Relaxed structures from a DFT study of the etch step (*CH2)2(*O)SiF + HCl(g) → (*CH2)2SiClF + *OH (HCl breaking the Si-O back bond; CH2 in place of two of the site's O neighbours) on α-cristobalite SiO2(101) with 4.9 single silanols per nm²

They can include metastable forms, forms that only their symmetry keeps from distorting, and reference structures, such as a clean host or a free molecule. Many lattices were held, and may come from another functional. Learned potentials proposed many of the starting structures, and made any amorphous part.

A slab (2 C, 1 F, 19 H, 61 O and 32 Si atoms), relaxed in r2SCAN+rVV10 with the first 40 atoms held:
115
Lattice="12.8567 0 0 -2.0524 12.6918 0 0 0 20" pbc="T T F"
H 7.08 2.814 6
H 3.353 5.987 6
H -0.375 9.16 6
H 8.755 12.333 6
H 1.73 0.184 6.474
H 10.859 3.357 6.474
H 7.132 6.53 6.474
H 3.405 9.703 6.474
O 5.86 1.102 7.332
O 2.133 4.275 7.332
O 11.262 7.448 7.332
O 7.535 10.621 7.332
Si 6.589 2.542 7.355
Si 2.862 5.715 7.355
Si -0.866 8.888 7.355
Si 8.264 12.061 7.355
Si 2.254 0.295 7.843
O 9.267 0.518 7.774
Si 11.383 3.467 7.843
O 5.539 3.691 7.774
Si 7.656 6.64 7.843
O 1.812 6.864 7.774
Si 3.929 9.813 7.843
O 10.941 10.037 7.774
O 0 2.816 7.898
O 9.129 5.989 7.898
O 5.402 9.162 7.898
O 1.675 12.335 7.898
Si 5.232 0.017 8.345
O 2.383 1.84 8.29
Si 1.505 3.19 8.345
O 11.512 5.013 8.29
Si 10.634 6.363 8.345
O 7.785 8.186 8.29
Si 6.907 9.536 8.345
O 4.058 11.358 8.29
O 7.806 2.577 8.414
O 4.078 5.75 8.414
O 0.351 8.923 8.414
O 9.481 12.096 8.414
Si 10.778 11.24 8.847
Si 9.1 1.713 8.863
O 10.408 2.668 8.868
Si 5.379 4.892 8.853
O 6.68 5.848 8.866
Si 1.649 8.065 8.852
O 2.954 9.019 8.868
O -0.772 12.191 8.867
O 5.243 0.628 9.841
O 1.571 3.915 9.784
O 10.67 7.011 9.82
O 6.919 10.148 9.838
O 5.204 4.299 10.349
O 10.555 10.672 10.342
O 8.885 1.142 10.369
O 1.435 7.499 10.351
O 0.326 2.141 11.167
Si 0.936 3.635 11.229
O 9.177 5.364 11.209
Si 4.54 0.431 11.286
Si 9.99 6.764 11.255
O 5.518 8.455 11.298
Si 6.269 9.888 11.29
O 1.713 11.688 11.286
O 3.455 1.639 11.505
O -0.178 4.751 11.576
O 8.998 7.986 11.598
O 5.239 11.083 11.635
O 11.056 0.804 11.835
Si 9.532 1.348 11.854
Si 5.689 4.485 11.884
Si 1.929 7.665 11.884
Si 11.084 10.849 11.859
O -0.327 10.151 12.025
O 7.171 3.874 12.123
O 3.398 7.033 12.07
O 9.6 2.942 12.185
Si 12.565 1.122 12.262
Si 8.72 4.285 12.336
O 5.778 6.038 12.291
O 2.048 9.224 12.315
O -1.552 12.405 12.257
O 2.086 3.743 12.363
O 11.144 6.747 12.39
Si 4.931 7.412 12.401
O 7.441 9.941 12.409
Si 1.192 10.593 12.356
H 6.24 1.6 12.459
C 5.777 0.619 12.623
Si 3.32 2.747 12.685
Si -0.395 5.873 12.731
O 4.663 3.643 12.82
O 0.88 6.864 12.826
Si 8.772 9.093 12.761
O 10.023 10.121 12.84
Si 5.107 12.134 12.873
C 8.696 0.394 13.198
H 5.268 0.689 13.592
H 7.405 12.406 13.597
O -0.191 1.827 13.734
O 8.943 4.946 13.812
O 1.339 11.32 13.816
O 5.012 8.03 13.892
H 8.453 1.098 14.006
H 0.7 1.82 14.119
O 2.907 2.001 14.083
H 9.858 4.932 14.133
O -0.744 5.131 14.141
H 3.15 1.072 14.177
H -0.414 4.23 14.249
H 5.871 8.296 14.239
O 8.484 8.373 14.187
F 4.769 11.26 14.173
H 8.762 7.456 14.294
H 1.656 10.777 14.543

A slab (2 C, 1 Cl, 1 F, 20 H, 61 O and 32 Si atoms), relaxed in r2SCAN+rVV10 with the first 40 atoms held:
117
Lattice="12.8567 0 0 -2.0524 12.6918 0 0 0 25" pbc="T T F"
H 7.08 2.814 6
H 3.353 5.987 6
H -0.375 9.16 6
H 8.755 12.333 6
H 1.73 0.184 6.474
H 10.859 3.357 6.474
H 7.132 6.53 6.474
H 3.405 9.703 6.474
O 5.86 1.102 7.332
O 2.133 4.275 7.332
O 11.262 7.448 7.332
O 7.535 10.621 7.332
Si 6.589 2.542 7.355
Si 2.862 5.715 7.355
Si -0.866 8.888 7.355
Si 8.264 12.061 7.355
Si 2.254 0.295 7.843
O 9.267 0.518 7.774
Si 11.383 3.467 7.843
O 5.539 3.691 7.774
Si 7.656 6.64 7.843
O 1.812 6.864 7.774
Si 3.929 9.813 7.843
O 10.941 10.037 7.774
O 0 2.816 7.898
O 9.129 5.989 7.898
O 5.402 9.162 7.898
O 1.675 12.335 7.898
Si 5.232 0.017 8.345
O 2.383 1.84 8.29
Si 1.505 3.19 8.345
O 11.512 5.013 8.29
Si 10.634 6.363 8.345
O 7.785 8.186 8.29
Si 6.907 9.536 8.345
O 4.058 11.358 8.29
O 7.806 2.577 8.414
O 4.078 5.75 8.414
O 0.351 8.923 8.414
O 9.481 12.096 8.414
Si 1.644 8.063 8.849
Si 9.098 1.713 8.864
O 10.407 2.664 8.87
Si 5.376 4.893 8.86
O 6.68 5.851 8.864
O 2.956 9.023 8.874
Si 10.78 11.237 8.851
O -0.77 12.19 8.866
O 5.283 0.647 9.829
O 1.545 3.89 9.797
O 10.724 6.99 9.816
O 6.894 10.148 9.856
O 1.415 7.495 10.336
O 10.576 10.655 10.34
O 8.86 1.122 10.363
O 5.193 4.336 10.367
O 9.312 5.3 11.241
Si 4.633 0.446 11.295
O 0.43 2.142 11.327
Si 1.008 3.647 11.297
Si 10.091 6.722 11.269
O 5.637 8.323 11.306
Si 6.453 9.687 11.324
O 1.925 11.648 11.308
O 11.114 0.763 11.648
O 3.508 1.581 11.565
O 9.08 7.947 11.552
O -0.082 4.766 11.687
H 4.33 10.43 11.711
Si 9.594 1.277 11.818
Si 2.014 7.64 11.832
Si -1.693 10.807 11.842
O 5.214 10.842 11.814
Si 5.742 4.455 11.892
O 3.471 6.961 11.873
O -0.211 10.151 11.918
O 7.236 3.849 11.989
H 6.493 1.584 12.218
O 2.207 9.22 12.218
Si 12.565 1.061 12.283
O 9.588 2.838 12.261
O 2.235 3.774 12.342
Si 8.774 4.232 12.344
Si 1.293 10.556 12.327
O -1.515 12.361 12.253
O 5.813 5.975 12.423
O 11.247 6.754 12.389
Si 4.939 7.336 12.448
O 7.598 9.877 12.403
C 5.959 0.682 12.547
Si 3.397 2.726 12.727
O 4.783 3.551 12.832
Si -0.286 5.924 12.821
O 0.995 6.918 12.844
Si 8.928 8.975 12.805
O 10.169 10.023 12.84
Si 5.17 12.155 13.016
C 8.874 0.192 13.158
H 7.56 12.118 13.42
H 5.497 0.943 13.509
O 12.372 1.617 13.789
O 9.002 4.826 13.834
O 4.792 8.087 13.828
O 1.408 11.262 13.789
H 8.789 0.837 14.048
H 8.757 5.742 14.037
O 3.001 2.014 14.132
O 8.749 8.101 14.125
H 3.114 1.061 14.214
H 0.276 1.923 14.292
O -0.449 5.305 14.298
F 4.628 11.357 14.262
H 5.479 8.484 14.469
H 11.528 5.005 14.553
H 1.477 10.711 14.574
H 8.082 8.485 14.806
Cl 6.685 9.371 15.635

A slab (2 C, 1 Cl, 1 F, 20 H, 61 O and 32 Si atoms), relaxed in r2SCAN+rVV10 with the first 40 atoms held:
117
Lattice="12.8567 0 0 -2.0524 12.6918 0 0 0 25" pbc="T T F"
H 7.08 2.814 6
H 3.353 5.987 6
H -0.375 9.16 6
H 8.755 12.333 6
H 1.73 0.184 6.474
H 10.859 3.357 6.474
H 7.132 6.53 6.474
H 3.405 9.703 6.474
O 5.86 1.102 7.332
O 2.133 4.275 7.332
O 11.262 7.448 7.332
O 7.535 10.621 7.332
Si 6.589 2.542 7.355
Si 2.862 5.715 7.355
Si -0.866 8.888 7.355
Si 8.264 12.061 7.355
Si 2.254 0.295 7.843
O 9.267 0.518 7.774
Si 11.383 3.467 7.843
O 5.539 3.691 7.774
Si 7.656 6.64 7.843
O 1.812 6.864 7.774
Si 3.929 9.813 7.843
O 10.941 10.037 7.774
O 0 2.816 7.898
O 9.129 5.989 7.898
O 5.402 9.162 7.898
O 1.675 12.335 7.898
Si 5.232 0.017 8.345
O 2.383 1.84 8.29
Si 1.505 3.19 8.345
O 11.512 5.013 8.29
Si 10.634 6.363 8.345
O 7.785 8.186 8.29
Si 6.907 9.536 8.345
O 4.058 11.358 8.29
O 7.806 2.577 8.414
O 4.078 5.75 8.414
O 0.351 8.923 8.414
O 9.481 12.096 8.414
Si 10.785 11.242 8.844
Si 9.102 1.707 8.875
O 10.405 2.668 8.866
Si 5.377 4.89 8.857
O 6.676 5.856 8.866
Si 1.646 8.062 8.852
O 2.956 9.024 8.876
O -0.769 12.195 8.865
O 5.235 0.666 9.811
O 1.605 3.917 9.779
O 10.671 7.021 9.817
O 6.819 10.163 9.839
O 1.427 7.491 10.343
O 10.615 10.667 10.34
O 8.93 1.088 10.375
O 5.216 4.3 10.353
O 0.39 2.115 11.133
Si 1.026 3.592 11.24
O 9.344 5.374 11.334
Si 10.136 6.779 11.319
Si 4.821 0.45 11.362
Si 6.514 9.834 11.376
H 4.467 10.935 11.427
O 2.334 11.563 11.479
O -0.072 4.695 11.65
O 5.771 8.439 11.557
O 3.584 1.437 11.745
H 6.94 1.403 11.651
O 9.154 7.985 11.738
O 11.143 0.731 11.771
Si 9.632 1.309 11.849
O 3.562 6.962 11.784
Si 2.074 7.585 11.826
O -0.029 10.283 11.758
Si -1.536 10.864 11.787
Si 5.785 4.433 11.869
O 5.333 11.001 11.882
O 7.282 3.838 11.977
O 9.713 2.908 12.104
Si 12.643 1.084 12.223
O 7.822 10.142 12.224
O -1.402 12.416 12.202
C 6.311 0.829 12.335
O 2.215 3.645 12.332
Si 8.81 4.228 12.346
O 11.38 6.801 12.349
O 2.241 9.125 12.302
O 5.87 5.963 12.354
Si 1.439 10.527 12.377
Si 4.994 7.309 12.463
Si 3.436 2.69 12.777
O 4.795 3.567 12.819
Si -0.234 5.861 12.768
O 1.112 6.762 12.831
Si 9.035 9.198 12.804
O 10.398 10.067 12.843
H 6.061 1.52 13.148
Si 5.246 12.213 13.243
C 8.898 0.449 13.343
O -0.161 1.773 13.701
H 7.652 12.571 13.807
O 8.867 4.704 13.889
O 1.287 11.09 13.887
H 8.665 1.274 14.035
O 4.785 7.791 13.973
H 0.689 1.706 14.159
O 3.007 2.128 14.245
O -0.626 5.205 14.199
H 9.712 4.982 14.262
H 5.172 8.627 14.295
O 8.674 8.635 14.262
F 3.985 11.944 14.253
H -0.309 4.314 14.379
H 2.107 11.153 14.392
H 3.429 1.325 14.567
H 7.981 9.124 14.732
Cl 6.126 10.487 14.69

A slab (2 C, 1 Cl, 1 F, 20 H, 61 O and 32 Si atoms), relaxed in r2SCAN+rVV10 with the first 40 atoms held:
117
Lattice="12.8567 0 0 -2.0524 12.6918 0 0 0 25" pbc="T T F"
H 7.08 2.814 6
H 3.353 5.987 6
H -0.375 9.16 6
H 8.755 12.333 6
H 1.73 0.184 6.474
H 10.859 3.357 6.474
H 7.132 6.53 6.474
H 3.405 9.703 6.474
O 5.86 1.102 7.332
O 2.133 4.275 7.332
O 11.262 7.448 7.332
O 7.535 10.621 7.332
Si 6.589 2.542 7.355
Si 2.862 5.715 7.355
Si -0.866 8.888 7.355
Si 8.264 12.061 7.355
Si 2.254 0.295 7.843
O 9.267 0.518 7.774
Si 11.383 3.467 7.843
O 5.539 3.691 7.774
Si 7.656 6.64 7.843
O 1.812 6.864 7.774
Si 3.929 9.813 7.843
O 10.941 10.037 7.774
O 0 2.816 7.898
O 9.129 5.989 7.898
O 5.402 9.162 7.898
O 1.675 12.335 7.898
Si 5.232 0.017 8.345
O 2.383 1.84 8.29
Si 1.505 3.19 8.345
O 11.512 5.013 8.29
Si 10.634 6.363 8.345
O 7.785 8.186 8.29
Si 6.907 9.536 8.345
O 4.058 11.358 8.29
O 7.806 2.577 8.414
O 4.078 5.75 8.414
O 0.351 8.923 8.414
O 9.481 12.096 8.414
Si 5.381 4.896 8.842
Si 10.779 11.239 8.847
Si 9.097 1.71 8.862
O 10.405 2.662 8.873
O 6.68 5.853 8.864
Si 1.649 8.065 8.855
O 2.953 9.023 8.863
O -0.772 12.193 8.866
O 1.588 3.919 9.783
O 10.652 7.034 9.812
O 6.989 10.154 9.824
O 5.217 0.6 9.855
O 5.226 4.299 10.333
O 10.567 10.675 10.339
O 8.834 1.098 10.361
O 1.462 7.497 10.355
H 5.548 12.026 10.781
O 0.348 2.189 11.197
Si 0.965 3.676 11.243
O 9.256 5.396 11.275
Si 10.023 6.821 11.281
Si 6.304 10.021 11.275
Si 4.652 0.542 11.385
O 5.386 8.699 11.369
O 5.371 11.349 11.45
O 11.086 0.808 11.635
O 3.54 1.734 11.602
O -0.142 4.802 11.575
O 9.009 8.026 11.635
O 1.914 11.786 11.615
H 6.742 1.502 11.73
Si 9.571 1.336 11.82
Si 5.75 4.611 11.833
Si -1.715 10.869 11.839
Si 1.976 7.689 11.882
O -0.246 10.22 11.943
O 9.592 2.928 12.115
O 7.202 3.96 12.099
O 5.887 6.192 12.103
O 3.449 7.052 12.068
Si 12.553 1.12 12.208
O -1.53 12.432 12.23
O 2.113 9.247 12.285
O 2.101 3.784 12.386
Si 8.762 4.295 12.358
O 11.219 6.838 12.366
Si 4.972 7.493 12.373
O 7.463 9.989 12.4
C 6.055 1.055 12.461
Si 1.234 10.596 12.481
Si 3.409 2.898 12.731
Si -0.354 5.931 12.73
O 4.681 3.904 12.822
O 0.944 6.89 12.841
Si 8.812 9.157 12.788
O 10.085 10.156 12.832
H 5.712 1.914 13.044
H 7.305 12.065 13.182
C 8.936 0.378 13.274
Si 7.151 0.279 13.694
O 12.506 1.778 13.705
O 8.947 4.833 13.871
O 5.273 7.912 13.913
O 1.086 11.014 14.037
H 9.448 0.849 14.126
O -0.728 5.192 14.134
O 3.239 2.166 14.174
H 9.844 5.027 14.177
H 5.021 8.8 14.191
H 0.248 1.384 14.348
H -0.381 4.302 14.264
O 8.666 8.528 14.265
H 7.881 7.999 14.444
Cl 4.468 11.113 14.414
H 1.885 11.267 14.509
H 3.643 2.591 14.935
F 6.954 1.161 15.021

A slab (2 C, 1 Cl, 1 F, 20 H, 61 O and 32 Si atoms), relaxed in r2SCAN+rVV10 with the first 40 atoms held:
117
Lattice="12.8567 0 0 -2.0524 12.6918 0 0 0 25" pbc="T T F"
H 7.08 2.814 6
H 3.353 5.987 6
H -0.375 9.16 6
H 8.755 12.333 6
H 1.73 0.184 6.474
H 10.859 3.357 6.474
H 7.132 6.53 6.474
H 3.405 9.703 6.474
O 5.86 1.102 7.332
O 2.133 4.275 7.332
O 11.262 7.448 7.332
O 7.535 10.621 7.332
Si 6.589 2.542 7.355
Si 2.862 5.715 7.355
Si -0.866 8.888 7.355
Si 8.264 12.061 7.355
Si 2.254 0.295 7.843
O 9.267 0.518 7.774
Si 11.383 3.467 7.843
O 5.539 3.691 7.774
Si 7.656 6.64 7.843
O 1.812 6.864 7.774
Si 3.929 9.813 7.843
O 10.941 10.037 7.774
O 0 2.816 7.898
O 9.129 5.989 7.898
O 5.402 9.162 7.898
O 1.675 12.335 7.898
Si 5.232 0.017 8.345
O 2.383 1.84 8.29
Si 1.505 3.19 8.345
O 11.512 5.013 8.29
Si 10.634 6.363 8.345
O 7.785 8.186 8.29
Si 6.907 9.536 8.345
O 4.058 11.358 8.29
O 7.806 2.577 8.414
O 4.078 5.75 8.414
O 0.351 8.923 8.414
O 9.481 12.096 8.414
Si 5.379 4.895 8.848
Si 1.646 8.065 8.849
Si 10.779 11.24 8.844
Si 9.101 1.712 8.864
O 10.407 2.667 8.867
O 6.68 5.851 8.867
O 2.957 9.014 8.869
O -0.772 12.191 8.866
O 1.583 3.906 9.787
O 10.662 7.014 9.821
O 6.958 10.131 9.841
O 5.23 0.616 9.855
O 5.205 4.315 10.348
O 1.402 7.494 10.339
O 10.554 10.669 10.335
O 8.891 1.128 10.366
O 0.371 2.096 11.157
Si 0.971 3.594 11.236
O 9.253 5.324 11.229
Si 4.578 0.373 11.322
Si 10.033 6.742 11.278
O 5.535 8.449 11.305
Si 6.327 9.863 11.294
O 1.781 11.618 11.315
O 3.472 1.554 11.611
O -0.152 4.688 11.608
O 5.295 11.061 11.617
O 9.019 7.936 11.662
O 11.09 0.757 11.785
Si 9.567 1.309 11.843
Si -1.729 10.815 11.838
Si 5.735 4.474 11.868
O 3.424 6.971 11.933
Si 1.945 7.619 11.856
O -0.29 10.097 11.951
O 7.213 3.853 12.057
Si 12.594 1.072 12.235
O 9.636 2.896 12.194
Si 8.76 4.244 12.336
O 5.805 6.02 12.329
Si 4.928 7.373 12.347
O 2.093 9.164 12.325
O -1.495 12.369 12.256
O 2.134 3.693 12.355
O 11.216 6.728 12.378
O 7.48 9.883 12.426
Si 1.215 10.522 12.373
H 6.251 1.542 12.569
C 5.812 0.54 12.671
Si 3.385 2.736 12.716
Si -0.351 5.831 12.749
O 4.732 3.622 12.809
O 0.943 6.797 12.821
Si 8.836 9.072 12.809
O 10.071 10.115 12.834
Si 5.164 12.079 12.879
C 8.752 0.343 13.198
H 5.256 0.55 13.618
H 7.468 12.352 13.578
O -0.199 1.775 13.713
O 8.893 4.874 13.827
O 5.011 7.919 13.887
O 1.324 11.097 13.886
H 8.527 1.044 14.013
H 4.791 8.841 14.079
F 4.876 11.107 14.135
H 0.938 11.958 14.074
H 0.642 1.675 14.177
O 3.093 2.011 14.159
H 9.79 5.006 14.166
O -0.702 5.109 14.165
H -0.421 4.191 14.259
O 8.743 8.443 14.292
H 8.193 7.666 14.426
H 3.31 2.537 14.937
H 4.077 6.597 14.925
Cl 3.318 5.664 15.421

A slab (2 C, 1 Cl, 1 F, 20 H, 61 O and 32 Si atoms), relaxed in r2SCAN+rVV10 with the first 40 atoms held:
117
Lattice="12.8567 0 0 -2.0524 12.6918 0 0 0 25" pbc="T T F"
H 7.08 2.814 6
H 3.353 5.987 6
H -0.375 9.16 6
H 8.755 12.333 6
H 1.73 0.184 6.474
H 10.859 3.357 6.474
H 7.132 6.53 6.474
H 3.405 9.703 6.474
O 5.86 1.102 7.332
O 2.133 4.275 7.332
O 11.262 7.448 7.332
O 7.535 10.621 7.332
Si 6.589 2.542 7.355
Si 2.862 5.715 7.355
Si -0.866 8.888 7.355
Si 8.264 12.061 7.355
Si 2.254 0.295 7.843
O 9.267 0.518 7.774
Si 11.383 3.467 7.843
O 5.539 3.691 7.774
Si 7.656 6.64 7.843
O 1.812 6.864 7.774
Si 3.929 9.813 7.843
O 10.941 10.037 7.774
O 0 2.816 7.898
O 9.129 5.989 7.898
O 5.402 9.162 7.898
O 1.675 12.335 7.898
Si 5.232 0.017 8.345
O 2.383 1.84 8.29
Si 1.505 3.19 8.345
O 11.512 5.013 8.29
Si 10.634 6.363 8.345
O 7.785 8.186 8.29
Si 6.907 9.536 8.345
O 4.058 11.358 8.29
O 7.806 2.577 8.414
O 4.078 5.75 8.414
O 0.351 8.923 8.414
O 9.481 12.096 8.414
Si 5.377 4.89 8.85
Si 10.779 11.241 8.845
Si 9.1 1.712 8.862
O 10.407 2.668 8.867
O 6.679 5.847 8.868
Si 1.65 8.066 8.851
O 2.956 9.019 8.869
O -0.771 12.19 8.866
O 5.264 0.633 9.839
O 1.586 3.922 9.779
O 10.651 7 9.829
O 6.919 10.151 9.837
O 5.181 4.288 10.339
O 10.558 10.671 10.338
O 8.892 1.125 10.362
O 1.444 7.504 10.353
O 0.34 2.142 11.143
Si 0.955 3.632 11.224
Si 4.568 0.417 11.282
O 9.19 5.373 11.275
Si 10.01 6.77 11.291
O 5.578 8.421 11.298
Si 6.309 9.867 11.301
O 1.768 11.663 11.272
O 3.465 1.606 11.505
O -0.152 4.748 11.581
O 9.034 8.001 11.657
O 5.25 11.036 11.67
O 11.081 0.786 11.81
Si 9.559 1.337 11.837
Si -1.734 10.856 11.84
Si 5.695 4.441 11.867
Si 1.948 7.662 11.882
O -0.292 10.143 11.976
O 7.175 3.816 12.051
O 3.422 7.025 12.057
Si 12.589 1.116 12.236
O 9.621 2.929 12.158
O -1.502 12.414 12.223
Si 8.71 4.251 12.344
O 5.784 5.99 12.297
O 2.077 9.217 12.328
Si 1.216 10.586 12.344
O 2.108 3.722 12.357
O 11.191 6.743 12.395
Si 4.965 7.379 12.375
O 7.485 9.943 12.405
H 6.268 1.589 12.462
C 5.805 0.606 12.622
Si 3.33 2.715 12.684
Si -0.359 5.862 12.746
O 4.679 3.603 12.818
O 0.919 6.855 12.835
Si 8.83 9.131 12.806
O 10.081 10.154 12.85
Si 5.141 12.132 12.864
C 8.732 0.381 13.188
H 5.292 0.672 13.59
H 7.441 12.391 13.583
O -0.18 1.822 13.709
O 5.195 8.058 13.834
O 1.332 11.339 13.791
O 8.804 4.817 13.86
H 8.493 1.088 13.995
H 3.117 1.02 14.141
H 0.705 1.815 14.105
O 2.919 1.964 14.079
H -0.453 4.177 14.205
O -0.663 5.118 14.159
H 9.676 5.06 14.195
F 4.811 11.284 14.208
O 8.694 8.503 14.288
H 4.576 7.865 14.545
H 7.867 8.055 14.492
H 1.472 10.778 14.566
H 3.805 10.12 15.14
Cl 2.991 9.393 15.842

A slab (2 C, 1 F, 19 H, 61 O and 32 Si atoms), relaxed in r2SCAN+rVV10 with the first 40 atoms held:
115
Lattice="12.8567 0 0 -2.0524 12.6918 0 0 0 25" pbc="T T F"
H 7.08 2.814 6
H 3.353 5.987 6
H -0.375 9.16 6
H 8.755 12.333 6
H 1.73 0.184 6.474
H 10.859 3.357 6.474
H 7.132 6.53 6.474
H 3.405 9.703 6.474
O 5.86 1.102 7.332
O 2.133 4.275 7.332
O 11.262 7.448 7.332
O 7.535 10.621 7.332
Si 6.589 2.542 7.355
Si 2.862 5.715 7.355
Si -0.866 8.888 7.355
Si 8.264 12.061 7.355
Si 2.254 0.295 7.843
O 9.267 0.518 7.774
Si 11.383 3.467 7.843
O 5.539 3.691 7.774
Si 7.656 6.64 7.843
O 1.812 6.864 7.774
Si 3.929 9.813 7.843
O 10.941 10.037 7.774
O 0 2.816 7.898
O 9.129 5.989 7.898
O 5.402 9.162 7.898
O 1.675 12.335 7.898
Si 5.232 0.017 8.345
O 2.383 1.84 8.29
Si 1.505 3.19 8.345
O 11.512 5.013 8.29
Si 10.634 6.363 8.345
O 7.785 8.186 8.29
Si 6.907 9.536 8.345
O 4.058 11.358 8.29
O 7.806 2.577 8.414
O 4.078 5.75 8.414
O 0.351 8.923 8.414
O 9.481 12.096 8.414
Si 10.78 11.24 8.849
Si 9.1 1.713 8.864
O 10.407 2.668 8.867
Si 5.379 4.892 8.852
O 6.68 5.849 8.865
Si 1.65 8.065 8.851
O 2.955 9.019 8.868
O -0.772 12.192 8.866
O 5.239 0.637 9.836
O 1.571 3.917 9.783
O 10.669 7.012 9.82
O 6.914 10.151 9.837
O 5.203 4.3 10.348
O 1.438 7.496 10.349
O 10.574 10.671 10.346
O 8.881 1.139 10.368
O 0.308 2.155 11.166
Si 0.93 3.644 11.228
O 9.178 5.368 11.215
Si 4.53 0.441 11.277
Si 9.99 6.77 11.257
O 5.517 8.457 11.295
Si 6.265 9.891 11.289
O 1.716 11.692 11.277
O 3.439 1.643 11.496
O -0.174 4.77 11.572
O 8.999 7.994 11.598
O 5.232 11.084 11.635
O 11.05 0.801 11.838
Si 9.527 1.345 11.855
Si 5.687 4.486 11.884
Si 1.935 7.67 11.88
Si 11.092 10.86 11.867
O 7.169 3.877 12.121
O 3.401 7.033 12.074
O -0.317 10.176 12.063
O 9.595 2.939 12.181
Si 12.557 1.131 12.262
Si 8.719 4.285 12.338
O 5.779 6.039 12.293
O 2.065 9.233 12.292
O -1.551 12.419 12.252
H 6.272 1.614 12.364
O 2.079 3.747 12.364
O 11.145 6.759 12.391
Si 4.934 7.414 12.401
O 7.439 9.949 12.406
Si 1.211 10.6 12.363
C 5.788 0.655 12.59
Si 3.313 2.749 12.681
Si -0.392 5.887 12.731
O 4.657 3.644 12.814
O 0.88 6.881 12.826
Si 8.772 9.103 12.759
O 10.022 10.132 12.839
Si 5.093 12.148 12.861
C 8.69 0.39 13.2
H 5.31 0.788 13.568
H 7.397 12.399 13.597
O -0.2 1.835 13.735
O 8.943 4.938 13.816
O 1.383 11.298 13.834
O 5.024 8.04 13.889
H 8.45 1.095 14.007
H 0.687 1.817 14.127
O 2.907 2 14.079
H 9.857 4.926 14.137
O -0.74 5.142 14.139
H 3.147 1.07 14.176
H 5.892 8.268 14.241
O 8.475 8.385 14.184
F 4.699 11.287 14.159
H -0.402 4.245 14.252
H 8.793 7.485 14.314
H 2.005 10.871 14.433

A slab (2 C, 1 Cl, 1 F, 20 H, 61 O and 32 Si atoms), relaxed in r2SCAN+rVV10 with the first 40 atoms held:
117
Lattice="12.8567 0 0 -2.0524 12.6918 0 0 0 25" pbc="T T F"
H 7.08 2.814 6
H 3.353 5.987 6
H -0.375 9.16 6
H 8.755 12.333 6
H 1.73 0.184 6.474
H 10.859 3.357 6.474
H 7.132 6.53 6.474
H 3.405 9.703 6.474
O 5.86 1.102 7.332
O 2.133 4.275 7.332
O 11.262 7.448 7.332
O 7.535 10.621 7.332
Si 6.589 2.542 7.355
Si 2.862 5.715 7.355
Si -0.866 8.888 7.355
Si 8.264 12.061 7.355
Si 2.254 0.295 7.843
O 9.267 0.518 7.774
Si 11.383 3.467 7.843
O 5.539 3.691 7.774
Si 7.656 6.64 7.843
O 1.812 6.864 7.774
Si 3.929 9.813 7.843
O 10.941 10.037 7.774
O 0 2.816 7.898
O 9.129 5.989 7.898
O 5.402 9.162 7.898
O 1.675 12.335 7.898
Si 5.232 0.017 8.345
O 2.383 1.84 8.29
Si 1.505 3.19 8.345
O 11.512 5.013 8.29
Si 10.634 6.363 8.345
O 7.785 8.186 8.29
Si 6.907 9.536 8.345
O 4.058 11.358 8.29
O 7.806 2.577 8.414
O 4.078 5.75 8.414
O 0.351 8.923 8.414
O 9.481 12.096 8.414
Si 10.78 11.239 8.848
Si 9.104 1.711 8.874
O 10.408 2.67 8.868
Si 5.381 4.894 8.853
O 6.683 5.848 8.864
Si 1.649 8.064 8.852
O 2.955 9.023 8.873
O -0.772 12.193 8.869
O 5.092 0.672 9.803
O 1.596 3.901 9.791
O 10.702 7.041 9.805
O 6.932 10.159 9.832
O 1.458 7.478 10.346
O 10.58 10.66 10.341
O 8.92 1.154 10.397
O 5.226 4.323 10.364
O 0.403 2.12 11.208
O 9.298 5.357 11.196
O 5.71 8.269 11.219
Si 4.642 0.454 11.348
Si 1.013 3.611 11.258
Si 10.074 6.775 11.258
Si 6.308 9.773 11.269
H 6.891 0.235 11.5
O 1.995 11.642 11.508
O -0.098 4.723 11.627
O 9.052 7.963 11.63
H 4.224 10.43 11.723
O 5.115 10.796 11.657
O 11.12 0.784 11.797
O 3.498 1.534 11.764
Si -1.696 10.823 11.843
Si 9.609 1.359 11.873
H 6.438 1.841 11.915
Si 5.783 4.458 11.881
Si 2.016 7.63 11.86
O -0.227 10.157 11.945
O 7.283 3.874 12.031
O 3.494 6.994 11.987
C 6.225 0.795 12.166
O 9.709 2.951 12.196
Si 12.622 1.082 12.27
Si 8.818 4.289 12.319
O 2.167 9.188 12.275
O -1.489 12.373 12.253
O 2.183 3.719 12.371
O 5.858 5.973 12.401
O 11.254 6.772 12.365
Si 5.022 7.347 12.371
O 7.496 9.95 12.358
Si 1.265 10.53 12.442
Si -0.31 5.879 12.746
Si 3.415 2.771 12.812
O 4.804 3.593 12.831
O 0.992 6.837 12.833
Si 8.821 9.104 12.756
O 10.107 10.089 12.832
H 7.035 12.081 13.15
C 8.873 0.452 13.319
Si 7.087 0.573 13.739
O -0.176 1.75 13.761
O 8.991 4.959 13.794
O 5.05 8.097 13.805
O 1.178 11.024 13.979
H 9.504 0.753 14.167
H 9.89 4.929 14.155
O -0.694 5.188 14.171
H 5.91 8.292 14.198
O 8.478 8.426 14.192
H 0.643 1.6 14.252
O 3.046 2.252 14.309
H -0.301 4.327 14.355
H 8.81 7.537 14.359
H 2.013 11.184 14.437
F 6.804 1.806 14.716
Cl 4.404 11.623 14.836
H 3.767 2.031 14.905
